Relaxed surfaces of Fe2Co2Al7 (C2/m)

Miller indices refer to the conventional cell with roughly a = 6.2 Å, b = 7.5 Å, c = 6.5 Å, beta = 102.1°. A slab's termination, or an adsorbate's site, needn't be the most stable one. Unless it was free, the lattice is the bulk crystal's, which may come from another functional.

A (11-1) slab (21 Al, 6 Co and 6 Fe atoms, net moment 17.2 μB), relaxed in r2SCAN:
33
Lattice="4.8631 0 0 -1.8968 7.2905 0 0 0 24.9282" pbc="T T F"
Al -0.462 2.66 7.021
Al 1.03 5.613 7.167
Al 0.678 0.258 7.26
Fe 1.927 2.962 7.405
Co 3.058 0.757 7.691
Al 3.393 4.864 8.077
Co 0.732 1.711 9.271
Fe -0.118 6.472 9.337
Al 3.147 2.376 9.483
Al 0.988 4.119 9.534
Al 2.278 7.005 9.641
Al 3.486 5.035 11.102
Al 1.825 0.7 11.331
Fe 0.997 5.7 11.385
Al -0.218 2.505 11.521
Co 2.147 3.081 11.618
Al 2.375 7.24 12.464
Co -0.363 4.108 13.31
Al 2.001 4.683 13.407
Fe 0.787 1.489 13.543
Al -0.041 6.488 13.597
Al 3.161 2.153 13.826
Al 4.369 0.184 15.287
Al 0.796 3.07 15.394
Al 3.5 4.812 15.445
Fe 1.902 0.717 15.591
Co 1.052 5.478 15.657
Al 3.254 2.325 16.851
Co -1.274 6.432 17.237
Fe -0.143 4.227 17.523
Al 1.106 6.931 17.669
Al 0.754 1.576 17.761
Al 2.246 4.529 17.907

A (11-1) slab with H added as an adsorbate (42 Al, 12 Co, 12 Fe and 1 H atoms, net moment 34 μB), relaxed in r2SCAN with the first 34 atoms held:
67
Lattice="2.9663 7.2905 0 -9.7262 0 0 0 0 24.9282" pbc="T T F"
Al -5.325 2.66 5.771
Al -0.462 2.66 5.771
Al -3.833 5.613 5.917
Al 1.03 5.613 5.917
Al -9.049 0.258 6.01
Al -4.186 0.258 6.01
Fe -7.799 2.962 6.155
Fe -2.936 2.962 6.155
Co -6.668 0.757 6.441
Co -1.805 0.757 6.441
Al -6.333 4.864 6.827
Al -1.47 4.864 6.827
Co -8.995 1.711 8.021
Co -4.132 1.711 8.021
Fe -4.981 6.472 8.087
Fe -0.118 6.472 8.087
Al -6.579 2.376 8.233
Al -1.716 2.376 8.233
Al -3.875 4.119 8.284
Al 0.988 4.119 8.284
Al -2.586 7.005 8.391
Al 2.278 7.005 8.391
Al -6.24 5.035 9.852
Al -1.377 5.035 9.852
Al -7.901 0.7 10.081
Al -3.038 0.7 10.081
Fe -3.866 5.7 10.135
Fe 0.997 5.7 10.135
Al -5.081 2.505 10.271
Al -0.218 2.505 10.271
Co -7.579 3.081 10.368
Co -2.716 3.081 10.368
Al -2.488 7.24 11.214
Al 2.375 7.24 11.214
Co -5.231 4.106 12.065
Co -0.355 4.104 12.055
Al -7.714 4.685 12.171
Al -2.867 4.681 12.152
Fe -8.946 1.486 12.287
Fe -4.077 1.494 12.299
Al -4.909 6.484 12.338
Al -0.036 6.483 12.338
Al -6.573 2.154 12.572
Al -1.701 2.152 12.578
Al -5.362 0.178 14.012
Al -0.505 0.174 14.038
Al 0.774 3.058 14.14
Al -4.056 3.085 14.165
Al -6.186 4.811 14.22
Al -1.363 4.81 14.174
Fe -7.84 0.705 14.327
Fe -2.967 0.694 14.33
Co -3.797 5.501 14.371
Co 1.048 5.461 14.411
Al -6.526 2.338 15.563
Al -1.631 2.307 15.593
Co -6.135 6.418 15.992
Co -1.3 6.407 15.969
Fe -5.02 4.113 16.343
Fe -0.17 4.204 16.276
Al 1.085 6.916 16.411
Al -3.739 6.979 16.372
Al -4.212 1.5 16.455
Al -9 1.56 16.502
Al -2.677 4.54 16.578
Al -7.495 4.534 16.66
H -4.041 4.013 17.646

A (11-1) slab with H added as an adsorbate (42 Al, 12 Co, 12 Fe and 1 H atoms, net moment 34 μB), relaxed in r2SCAN with the first 34 atoms held:
67
Lattice="2.9663 7.2905 0 -9.7262 0 0 0 0 24.9282" pbc="T T F"
Al -5.325 2.66 5.771
Al -0.462 2.66 5.771
Al -3.833 5.613 5.917
Al 1.03 5.613 5.917
Al -9.049 0.258 6.01
Al -4.186 0.258 6.01
Fe -7.799 2.962 6.155
Fe -2.936 2.962 6.155
Co -6.668 0.757 6.441
Co -1.805 0.757 6.441
Al -6.333 4.864 6.827
Al -1.47 4.864 6.827
Co -8.995 1.711 8.021
Co -4.132 1.711 8.021
Fe -4.981 6.472 8.087
Fe -0.118 6.472 8.087
Al -6.579 2.376 8.233
Al -1.716 2.376 8.233
Al -3.875 4.119 8.284
Al 0.988 4.119 8.284
Al -2.586 7.005 8.391
Al 2.278 7.005 8.391
Al -6.24 5.035 9.852
Al -1.377 5.035 9.852
Al -7.901 0.7 10.081
Al -3.038 0.7 10.081
Fe -3.866 5.7 10.135
Fe 0.997 5.7 10.135
Al -5.081 2.505 10.271
Al -0.218 2.505 10.271
Co -7.579 3.081 10.368
Co -2.716 3.081 10.368
Al -2.488 7.24 11.214
Al 2.375 7.24 11.214
Co -5.227 4.112 12.056
Co -0.356 4.104 12.056
Al -7.721 4.687 12.16
Al -2.856 4.682 12.166
Fe -8.941 1.497 12.303
Fe -4.079 1.487 12.279
Al -0.04 6.483 12.34
Al -4.9 6.493 12.351
Al -6.564 2.156 12.578
Al -1.707 2.151 12.566
Al -5.376 0.184 14.017
Al -0.501 0.174 14.02
Al -4.086 3.062 14.13
Al 0.806 3.095 14.159
Al -6.221 4.809 14.2
Al -1.341 4.806 14.206
Fe -2.982 0.702 14.325
Fe -7.835 0.716 14.354
Co -3.81 5.474 14.402
Co 1.077 5.493 14.39
Al -1.619 2.319 15.511
Al -6.453 2.308 15.615
Co -1.27 6.468 15.938
Co -6.155 6.432 15.991
Fe -4.992 4.227 16.287
Fe -0.22 4.182 16.303
Al -3.757 6.907 16.419
Al 1.121 6.952 16.399
Al -8.996 1.594 16.508
Al -4.079 1.603 16.514
Al -7.544 4.507 16.608
Al -2.579 4.508 16.69
H -1.009 4.231 17.701

A (11-1) slab with CH3 added as an adsorbate (42 Al, 1 C, 12 Co, 12 Fe and 3 H atoms, net moment 30.9 μB), relaxed in r2SCAN with the first 34 atoms held:
70
Lattice="2.9663 7.2905 0 -9.7262 0 0 0 0 24.9282" pbc="T T F"
Al -5.325 2.66 5.771
Al -0.462 2.66 5.771
Al -3.833 5.613 5.917
Al 1.03 5.613 5.917
Al -9.049 0.258 6.01
Al -4.186 0.258 6.01
Fe -7.799 2.962 6.155
Fe -2.936 2.962 6.155
Co -6.668 0.757 6.441
Co -1.805 0.757 6.441
Al -6.333 4.864 6.827
Al -1.47 4.864 6.827
Co -8.995 1.711 8.021
Co -4.132 1.711 8.021
Fe -4.981 6.472 8.087
Fe -0.118 6.472 8.087
Al -6.579 2.376 8.233
Al -1.716 2.376 8.233
Al -3.875 4.119 8.284
Al 0.988 4.119 8.284
Al -2.586 7.005 8.391
Al 2.278 7.005 8.391
Al -6.24 5.035 9.852
Al -1.377 5.035 9.852
Al -7.901 0.7 10.081
Al -3.038 0.7 10.081
Fe -3.866 5.7 10.135
Fe 0.997 5.7 10.135
Al -5.081 2.505 10.271
Al -0.218 2.505 10.271
Co -7.579 3.081 10.368
Co -2.716 3.081 10.368
Al -2.488 7.24 11.214
Al 2.375 7.24 11.214
Co -5.194 4.087 12.088
Co -0.35 4.112 12.085
Al -7.674 4.666 12.191
Al -2.799 4.685 12.204
Fe -8.988 1.497 12.29
Fe -4.094 1.541 12.314
Al -4.877 6.496 12.362
Al -0.029 6.498 12.373
Al -6.631 2.131 12.519
Al -1.723 2.162 12.569
Al -0.627 0.172 13.895
Al -5.499 0.179 13.979
Al -4.167 3.085 14.198
Al 0.619 3.056 14.183
Co 1.099 5.404 14.247
Fe -7.936 0.712 14.341
Al -6.18 5.039 14.335
Co -3.741 5.415 14.306
Fe -3.104 0.69 14.382
Al -1.307 5.018 14.365
Al -6.58 2.279 15.435
Al -1.632 1.913 15.828
Co 2.679 6.736 16.072
Co -2.186 6.628 16.212
Fe -5.252 4.007 16.325
Al -4.696 6.425 16.282
Al 0.252 6.39 16.257
Fe -0.396 3.953 16.381
Al -2.857 4.265 16.441
Al -8.942 1.661 16.516
Al -4.251 1.658 16.524
Al -7.718 4.416 16.498
C -4.893 0.483 18.108
H -2.203 6.708 18.228
H -5.703 1.067 18.548
H -4.002 0.584 18.739

A (11-1) slab with CH3 added as an adsorbate (42 Al, 1 C, 12 Co, 12 Fe and 3 H atoms, net moment 32.8 μB), relaxed in r2SCAN with the first 34 atoms held:
70
Lattice="2.9663 7.2905 0 -9.7262 0 0 0 0 24.9282" pbc="T T F"
Al -5.325 2.66 5.771
Al -0.462 2.66 5.771
Al -3.833 5.613 5.917
Al 1.03 5.613 5.917
Al -9.049 0.258 6.01
Al -4.186 0.258 6.01
Fe -7.799 2.962 6.155
Fe -2.936 2.962 6.155
Co -6.668 0.757 6.441
Co -1.805 0.757 6.441
Al -6.333 4.864 6.827
Al -1.47 4.864 6.827
Co -8.995 1.711 8.021
Co -4.132 1.711 8.021
Fe -4.981 6.472 8.087
Fe -0.118 6.472 8.087
Al -6.579 2.376 8.233
Al -1.716 2.376 8.233
Al -3.875 4.119 8.284
Al 0.988 4.119 8.284
Al -2.586 7.005 8.391
Al 2.278 7.005 8.391
Al -6.24 5.035 9.852
Al -1.377 5.035 9.852
Al -7.901 0.7 10.081
Al -3.038 0.7 10.081
Fe -3.866 5.7 10.135
Fe 0.997 5.7 10.135
Al -5.081 2.505 10.271
Al -0.218 2.505 10.271
Co -7.579 3.081 10.368
Co -2.716 3.081 10.368
Al -2.488 7.24 11.214
Al 2.375 7.24 11.214
Co -5.192 4.078 12.11
Co -0.34 4.105 12.09
Al -7.664 4.677 12.209
Al -2.805 4.685 12.215
Fe -8.961 1.503 12.292
Fe -4.092 1.526 12.318
Al -4.897 6.464 12.337
Al -0.026 6.48 12.351
Al -6.613 2.15 12.567
Al -1.723 2.169 12.568
Al -5.48 0.14 13.909
Al -0.621 0.154 13.858
Al -4.165 3.075 14.221
Al 0.697 3.067 14.182
Fe -7.963 0.652 14.332
Co -3.775 5.421 14.343
Co 1.108 5.432 14.307
Fe -3.077 0.666 14.354
Al -6.174 4.975 14.373
Al -1.286 5.009 14.362
Al -6.43 2.009 15.671
Al -1.541 1.983 15.75
Co -6.897 6.775 16.009
Co -2.052 6.715 16.092
Fe -0.318 4.013 16.386
Al -4.494 6.545 16.39
Al 0.351 6.48 16.396
Fe -5.251 4.026 16.511
Al -2.8 4.367 16.465
Al -8.901 1.708 16.629
Al -4.053 1.655 16.584
Al -7.635 4.372 16.551
C -6.263 4.165 18.327
H -7.261 4.505 18.66
H -6.139 3.172 18.759
H -5.584 4.874 18.806

A (11-1) slab (42 Al, 12 Co and 12 Fe atoms, net moment 32.6 μB), relaxed in r2SCAN with the first 34 atoms held:
66
Lattice="2.9663 7.2905 0 -9.7262 0 0 0 0 24.9282" pbc="T T F"
Al -5.325 2.66 5.771
Al -0.462 2.66 5.771
Al -3.833 5.613 5.917
Al 1.03 5.613 5.917
Al -9.049 0.258 6.01
Al -4.186 0.258 6.01
Fe -7.799 2.962 6.155
Fe -2.936 2.962 6.155
Co -6.668 0.757 6.441
Co -1.805 0.757 6.441
Al -6.333 4.864 6.827
Al -1.47 4.864 6.827
Co -8.995 1.711 8.021
Co -4.132 1.711 8.021
Fe -4.981 6.472 8.087
Fe -0.118 6.472 8.087
Al -6.579 2.376 8.233
Al -1.716 2.376 8.233
Al -3.875 4.119 8.284
Al 0.988 4.119 8.284
Al -2.586 7.005 8.391
Al 2.278 7.005 8.391
Al -6.24 5.035 9.852
Al -1.377 5.035 9.852
Al -7.901 0.7 10.081
Al -3.038 0.7 10.081
Fe -3.866 5.7 10.135
Fe 0.997 5.7 10.135
Al -5.081 2.505 10.271
Al -0.218 2.505 10.271
Co -7.579 3.081 10.368
Co -2.716 3.081 10.368
Al -2.488 7.24 11.214
Al 2.375 7.24 11.214
Co -5.215 4.1 12.09
Co -0.352 4.101 12.091
Al -7.682 4.672 12.204
Al -2.819 4.671 12.202
Fe -8.965 1.497 12.308
Fe -4.101 1.499 12.31
Al -4.897 6.479 12.328
Al -0.034 6.479 12.327
Al -6.605 2.156 12.556
Al -1.74 2.158 12.558
Al -5.494 0.162 13.891
Al -0.632 0.163 13.889
Al -4.203 3.061 14.188
Al 0.658 3.06 14.185
Al -6.172 5.01 14.347
Al -1.31 5.007 14.344
Co -3.781 5.436 14.294
Co 1.082 5.437 14.296
Fe -7.966 0.629 14.365
Fe -3.102 0.629 14.362
Al -6.455 1.981 15.751
Al -1.589 1.967 15.765
Co -6.947 6.727 16.061
Co -2.081 6.716 16.06
Fe -5.236 3.99 16.386
Fe -0.373 3.993 16.387
Al -2.832 4.35 16.431
Al -7.695 4.357 16.434
Al -4.561 6.455 16.409
Al 0.302 6.46 16.412
Al -8.948 1.688 16.627
Al -4.091 1.682 16.626

A (11-1) slab with O added as an adsorbate (42 Al, 12 Co, 12 Fe and 1 O atoms, net moment 34.6 μB), relaxed in r2SCAN with the first 34 atoms held:
67
Lattice="2.9663 7.2905 0 -9.7262 0 0 0 0 24.9282" pbc="T T F"
Al -5.325 2.66 5.771
Al -0.462 2.66 5.771
Al -3.833 5.613 5.917
Al 1.03 5.613 5.917
Al -9.049 0.258 6.01
Al -4.186 0.258 6.01
Fe -7.799 2.962 6.155
Fe -2.936 2.962 6.155
Co -6.668 0.757 6.441
Co -1.805 0.757 6.441
Al -6.333 4.864 6.827
Al -1.47 4.864 6.827
Co -8.995 1.711 8.021
Co -4.132 1.711 8.021
Fe -4.981 6.472 8.087
Fe -0.118 6.472 8.087
Al -6.579 2.376 8.233
Al -1.716 2.376 8.233
Al -3.875 4.119 8.284
Al 0.988 4.119 8.284
Al -2.586 7.005 8.391
Al 2.278 7.005 8.391
Al -6.24 5.035 9.852
Al -1.377 5.035 9.852
Al -7.901 0.7 10.081
Al -3.038 0.7 10.081
Fe -3.866 5.7 10.135
Fe 0.997 5.7 10.135
Al -5.081 2.505 10.271
Al -0.218 2.505 10.271
Co -7.579 3.081 10.368
Co -2.716 3.081 10.368
Al -2.488 7.24 11.214
Al 2.375 7.24 11.214
Co -5.227 4.114 12.066
Co -0.365 4.108 12.054
Al -7.722 4.69 12.161
Al -2.857 4.69 12.157
Fe -8.947 1.478 12.297
Fe -4.075 1.49 12.288
Al -0.037 6.485 12.347
Al -4.9 6.499 12.356
Al -6.572 2.145 12.555
Al -1.701 2.149 12.573
Al -5.36 0.165 14.012
Al -0.499 0.171 14.036
Al -4.041 3.079 14.133
Al 0.778 3.073 14.11
Al -6.234 4.831 14.21
Al -1.348 4.819 14.2
Fe -2.968 0.707 14.337
Fe -7.837 0.738 14.374
Co -3.814 5.483 14.409
Co 1.062 5.474 14.434
Al -6.385 2.324 15.47
Al -1.606 2.306 15.565
Co -6.151 6.459 16.047
Co -1.276 6.455 15.985
Fe -5 4.228 16.252
Fe -0.191 4.211 16.283
Al -3.741 6.947 16.414
Al 1.099 6.954 16.435
Al -4.096 1.584 16.522
Al -8.935 1.636 16.559
Al -2.628 4.531 16.624
Al -7.409 4.5 16.745
O 1.218 3.216 17.368

A (11-1) slab with O added as an adsorbate (42 Al, 12 Co, 12 Fe and 1 O atoms, net moment 34.6 μB), relaxed in r2SCAN with the first 34 atoms held:
67
Lattice="2.9663 7.2905 0 -9.7262 0 0 0 0 24.9282" pbc="T T F"
Al -5.325 2.66 5.771
Al -0.462 2.66 5.771
Al -3.833 5.613 5.917
Al 1.03 5.613 5.917
Al -9.049 0.258 6.01
Al -4.186 0.258 6.01
Fe -7.799 2.962 6.155
Fe -2.936 2.962 6.155
Co -6.668 0.757 6.441
Co -1.805 0.757 6.441
Al -6.333 4.864 6.827
Al -1.47 4.864 6.827
Co -8.995 1.711 8.021
Co -4.132 1.711 8.021
Fe -4.981 6.472 8.087
Fe -0.118 6.472 8.087
Al -6.579 2.376 8.233
Al -1.716 2.376 8.233
Al -3.875 4.119 8.284
Al 0.988 4.119 8.284
Al -2.586 7.005 8.391
Al 2.278 7.005 8.391
Al -6.24 5.035 9.852
Al -1.377 5.035 9.852
Al -7.901 0.7 10.081
Al -3.038 0.7 10.081
Fe -3.866 5.7 10.135
Fe 0.997 5.7 10.135
Al -5.081 2.505 10.271
Al -0.218 2.505 10.271
Co -7.579 3.081 10.368
Co -2.716 3.081 10.368
Al -2.488 7.24 11.214
Al 2.375 7.24 11.214
Co -5.218 4.117 12.059
Co -0.362 4.087 12.052
Al -7.722 4.685 12.165
Al -2.868 4.675 12.151
Fe -8.941 1.498 12.306
Fe -4.063 1.516 12.297
Al -0.048 6.468 12.34
Al -4.904 6.496 12.353
Al -1.697 2.142 12.57
Al -6.562 2.175 12.574
Al -5.371 0.176 13.969
Al -0.496 0.237 14.121
Al -4.004 3.051 14.217
Al 0.818 3.083 14.156
Al -1.357 4.719 14.163
Al -6.216 4.836 14.202
Fe -7.797 0.743 14.33
Fe -2.978 0.664 14.316
Co -3.801 5.475 14.398
Co 1.061 5.495 14.421
Al -6.385 2.339 15.595
Co -1.265 6.383 15.805
Al -1.614 2.231 15.975
Co -6.13 6.464 16.01
Fe -0.137 4.233 16.27
Fe -4.981 4.276 16.283
Al -3.723 6.963 16.38
Al -8.827 1.635 16.5
Al -4.095 1.413 16.594
Al -2.602 4.587 16.629
Al 1.056 6.865 16.558
Al -7.459 4.52 16.659
O -2.416 1.187 17.303

A (11-1) slab with Cl added as an adsorbate (42 Al, 1 Cl, 12 Co and 12 Fe atoms, net moment 34.9 μB), relaxed in r2SCAN with the first 34 atoms held:
67
Lattice="2.9663 7.2905 0 -9.7262 0 0 0 0 24.9282" pbc="T T F"
Al -5.325 2.66 5.771
Al -0.462 2.66 5.771
Al -3.833 5.613 5.917
Al 1.03 5.613 5.917
Al -9.049 0.258 6.01
Al -4.186 0.258 6.01
Fe -7.799 2.962 6.155
Fe -2.936 2.962 6.155
Co -6.668 0.757 6.441
Co -1.805 0.757 6.441
Al -6.333 4.864 6.827
Al -1.47 4.864 6.827
Co -8.995 1.711 8.021
Co -4.132 1.711 8.021
Fe -4.981 6.472 8.087
Fe -0.118 6.472 8.087
Al -6.579 2.376 8.233
Al -1.716 2.376 8.233
Al -3.875 4.119 8.284
Al 0.988 4.119 8.284
Al -2.586 7.005 8.391
Al 2.278 7.005 8.391
Al -6.24 5.035 9.852
Al -1.377 5.035 9.852
Al -7.901 0.7 10.081
Al -3.038 0.7 10.081
Fe -3.866 5.7 10.135
Fe 0.997 5.7 10.135
Al -5.081 2.505 10.271
Al -0.218 2.505 10.271
Co -7.579 3.081 10.368
Co -2.716 3.081 10.368
Al -2.488 7.24 11.214
Al 2.375 7.24 11.214
Co -0.359 4.113 12.037
Co -5.237 4.115 12.059
Al -2.877 4.678 12.145
Al -7.722 4.691 12.16
Fe -8.937 1.498 12.297
Fe -4.072 1.492 12.302
Al -4.908 6.49 12.347
Al -0.034 6.501 12.372
Al -6.56 2.167 12.581
Al -1.705 2.153 12.575
Al -5.381 0.186 13.987
Al -0.487 0.176 14.036
Al -4.077 3.069 14.15
Al 0.828 3.083 14.141
Al -6.23 4.801 14.204
Al -1.363 4.783 14.152
Fe -7.818 0.723 14.336
Fe -2.982 0.697 14.425
Co -3.819 5.472 14.39
Co 1.058 5.486 14.443
Al -1.571 2.365 15.509
Al -6.427 2.293 15.658
Co -1.247 6.442 15.839
Co -6.133 6.438 15.978
Fe -0.134 4.231 16.248
Fe -4.989 4.235 16.277
Al -3.747 6.917 16.393
Al -8.965 1.584 16.488
Al 1.189 6.984 16.497
Al -4.035 1.629 16.606
Al -2.598 4.531 16.629
Al -7.469 4.531 16.657
Cl -2.763 0.82 18.42

A (11-1) slab with Cl added as an adsorbate (42 Al, 1 Cl, 12 Co and 12 Fe atoms, net moment 34.9 μB), relaxed in r2SCAN with the first 34 atoms held:
67
Lattice="2.9663 7.2905 0 -9.7262 0 0 0 0 24.9282" pbc="T T F"
Al -5.325 2.66 5.771
Al -0.462 2.66 5.771
Al -3.833 5.613 5.917
Al 1.03 5.613 5.917
Al -9.049 0.258 6.01
Al -4.186 0.258 6.01
Fe -7.799 2.962 6.155
Fe -2.936 2.962 6.155
Co -6.668 0.757 6.441
Co -1.805 0.757 6.441
Al -6.333 4.864 6.827
Al -1.47 4.864 6.827
Co -8.995 1.711 8.021
Co -4.132 1.711 8.021
Fe -4.981 6.472 8.087
Fe -0.118 6.472 8.087
Al -6.579 2.376 8.233
Al -1.716 2.376 8.233
Al -3.875 4.119 8.284
Al 0.988 4.119 8.284
Al -2.586 7.005 8.391
Al 2.278 7.005 8.391
Al -6.24 5.035 9.852
Al -1.377 5.035 9.852
Al -7.901 0.7 10.081
Al -3.038 0.7 10.081
Fe -3.866 5.7 10.135
Fe 0.997 5.7 10.135
Al -5.081 2.505 10.271
Al -0.218 2.505 10.271
Co -7.579 3.081 10.368
Co -2.716 3.081 10.368
Al -2.488 7.24 11.214
Al 2.375 7.24 11.214
Co -5.221 4.104 12.07
Co -0.353 4.106 12.054
Al -7.712 4.688 12.164
Al -2.862 4.687 12.161
Fe -8.938 1.489 12.29
Fe -4.081 1.501 12.302
Al -0.04 6.478 12.336
Al -4.9 6.482 12.352
Al -6.572 2.153 12.568
Al -1.7 2.162 12.577
Al -5.352 0.157 14.002
Al -0.52 0.184 14.006
Al 0.773 3.058 14.132
Al -4.057 3.082 14.17
Al -6.197 4.81 14.211
Al -1.358 4.795 14.187
Fe -2.956 0.699 14.303
Fe -7.852 0.69 14.357
Co 1.055 5.455 14.407
Co -3.791 5.479 14.464
Al -1.675 2.342 15.606
Al -6.524 2.364 15.567
Co -6.091 6.497 15.926
Co -1.268 6.396 15.967
Fe -0.13 4.204 16.271
Al -4.196 1.459 16.415
Fe -4.999 4.121 16.353
Al 1.108 6.945 16.386
Al -3.646 7.036 16.372
Al -9.026 1.602 16.502
Al -7.464 4.574 16.642
Al -2.571 4.564 16.736
Cl -3.946 4.261 18.522
